Relaxed point defects in Mg2CdSeS2 (Cmc21)

Each is one defect in a periodic cell, named by the atoms that it adds and removes. Nearby atoms may have rearranged, and its site needn't be the most stable one. Unless it was free, the lattice is the bulk crystal's, which may come from another functional.

One interstitial B atom (BCd8Mg16S16Se8, charge -2, atomic moments summing to 0.5 μB), loosely relaxed in r2SCAN+rVV10:
49
Lattice="0 -7.112 6.6439 0 -7.112 -6.6439 12.3793 0 0" pbc="T T T"
S 10.234 -6.021 -4.284
S 3.891 -9.611 -4.181
Se 6.109 -6.023 -4.158
S 2.119 -5.981 -4.143
Se 0.138 -9.393 -4.047
Mg 8.234 -4.84 -3.481
Cd 12.328 -4.865 -3.379
Mg 10.342 -8.248 -3.325
Cd 6.278 -8.767 -3.205
Mg 2.21 -8.237 -3.238
Mg 4.092 -4.796 -3.246
S 8.423 -4.707 -1.112
S 10.22 -1.089 -0.985
S 8.291 -11.77 -0.913
S 10.161 -8.241 -0.902
Se 6.127 -1.267 -0.908
S 2.069 -1.105 -0.86
Se 12.343 -11.921 -0.805
S 3.961 -11.786 -0.848
S 2.11 -8.219 -0.806
S 4.099 -4.629 -0.8
Se 0.014 -4.85 -0.72
Se 6.072 -8.14 -0.65
Cd 6.137 -12.963 -0.154
Mg 8.331 -2.441 -0.184
Mg 10.179 -13.058 -0.083
Mg 8.14 -9.454 -0.108
Cd 12.315 -9.368 -0.131
Cd 12.283 -2.274 -0.052
Mg 2.102 -13.061 0.046
Mg 4.066 -9.495 -0.015
Mg 10.151 -5.931 -0.006
Mg 3.981 -2.341 0.041
Mg 2.236 -5.933 0.054
Cd 6.36 -4.447 0.598
B 7.403 -2.898 2.016
S 9.309 -2.86 2.041
S 8.278 -9.655 2.342
S 3.875 -9.685 2.429
S 10.105 -6.124 2.433
Se 12.341 -9.448 2.533
S 2.034 -6.016 2.484
Se 5.998 -6.1 2.698
Cd 6.072 -8.635 3.106
Mg 10.139 -8.381 3.243
Cd 12.204 -4.861 3.152
Mg 2.105 -8.289 3.339
Mg 8.133 -4.775 3.282
Mg 3.949 -4.749 3.354

One interstitial B atom (BCd8Mg16S16Se8, atomic moments summing to 0.5 μB), loosely relaxed in r2SCAN+rVV10:
49
Lattice="0 -7.112 6.6439 0 -7.112 -6.6439 12.3793 0 0" pbc="T T T"
S 3.685 -9.617 -4.198
S 10.21 -6.012 -4.233
Se 12.321 -9.42 -4.091
S 2.117 -5.974 -4.144
Se 6.115 -6.021 -4.147
Mg 8.231 -4.823 -3.454
Cd 12.342 -4.859 -3.393
Cd 5.898 -8.61 -3.321
Mg 10.266 -8.212 -3.267
Mg 4.071 -4.763 -3.287
Mg 2.011 -8.223 -3.242
S 8.363 -4.799 -1.037
S 10.313 -1.079 -0.994
S 10.176 -8.298 -0.864
S 2.109 -1.081 -0.888
Se 12.37 -11.937 -0.796
S 3.998 -11.793 -0.814
S 8.333 -11.786 -0.838
S 2.129 -8.246 -0.821
S 4.045 -4.628 -0.834
Se 6.205 -1.326 -0.771
Se 6.137 -8.194 -0.746
Se 0.005 -4.856 -0.74
Mg 8.476 -2.485 -0.444
Cd 6.156 -12.957 -0.142
Cd 12.36 -9.399 -0.123
Cd 0.009 -2.29 -0.103
Mg 10.234 -13.069 -0.022
Mg 4.097 -9.485 -0.009
Mg 8.179 -9.473 -0.028
Mg 2.199 -5.969 0.031
Mg 10.208 -6.002 -0.03
Mg 3.938 -2.356 0.033
Mg 2.118 -13.059 0.058
Cd 6.255 -4.691 0.424
B 7.1 -2.844 1.883
S 8.89 -2.772 2.065
S 4.007 -9.608 2.449
S 8.299 -9.605 2.437
S 10.247 -6.075 2.408
Se 0.013 -9.459 2.522
S 2.129 -6.036 2.461
Se 6.139 -5.902 2.773
Cd 6.136 -8.498 3.187
Mg 10.243 -8.346 3.219
Cd 12.372 -4.875 3.193
Mg 2.144 -8.303 3.319
Mg 8.387 -4.925 3.414
Mg 3.932 -4.711 3.406

One interstitial B atom (BCd8Mg16S16Se8, charge +2, atomic moments summing to 0.5 μB), loosely relaxed in r2SCAN+rVV10:
49
Lattice="0 -7.112 6.6439 0 -7.112 -6.6439 12.3793 0 0" pbc="T T T"
B 4.114 -7.148 -4.655
S 8.451 -9.609 -4.288
S 4.13 -9.049 -4.258
S 2.534 -6.183 -4.262
S 10.082 -6.053 -4.257
Se 5.897 -6.07 -4.248
Se 0.004 -9.466 -4.139
Mg 8.248 -4.748 -3.352
Mg 10.271 -8.309 -3.334
Cd 11.918 -4.645 -3.339
Cd 6.526 -8.53 -3.222
Mg 1.993 -8.333 -3.17
Mg 4.054 -4.528 -3.188
S 2.118 -1.149 -0.954
S 8.376 -11.796 -0.9
S 4.06 -11.737 -0.946
S 10.223 -8.274 -0.91
S 8.342 -4.739 -0.947
Se 6.263 -1.281 -0.874
S 10.254 -1.173 -0.926
S 2.138 -8.24 -0.801
Se 12.373 -4.879 -0.813
S 4.046 -4.607 -0.791
Se 0.042 -11.987 -0.707
Se 6.213 -8.351 -0.685
Cd 6.211 -12.951 -0.346
Cd 12.345 -9.427 -0.151
Cd 0.004 -2.308 -0.16
Mg 2.248 -13.123 -0.104
Mg 10.234 -13.129 -0.065
Cd 6.196 -5.773 -0.105
Mg 8.378 -2.451 -0.092
Mg 4.072 -2.254 -0.099
Mg 4.039 -9.507 0.004
Mg 8.374 -9.548 0.009
Mg 10.216 -6.016 -0.015
Mg 2.165 -5.943 -0.009
S 8.31 -9.606 2.437
S 4.049 -9.482 2.432
S 10.236 -6.026 2.419
S 2.145 -5.904 2.426
Se 0.013 -9.376 2.496
Se 6.193 -5.751 2.534
Cd 6.212 -8.33 3.131
Mg 10.204 -8.289 3.287
Mg 2.155 -8.202 3.266
Cd 12.338 -4.895 3.285
Mg 4.033 -4.717 3.3
Mg 8.401 -4.733 3.31
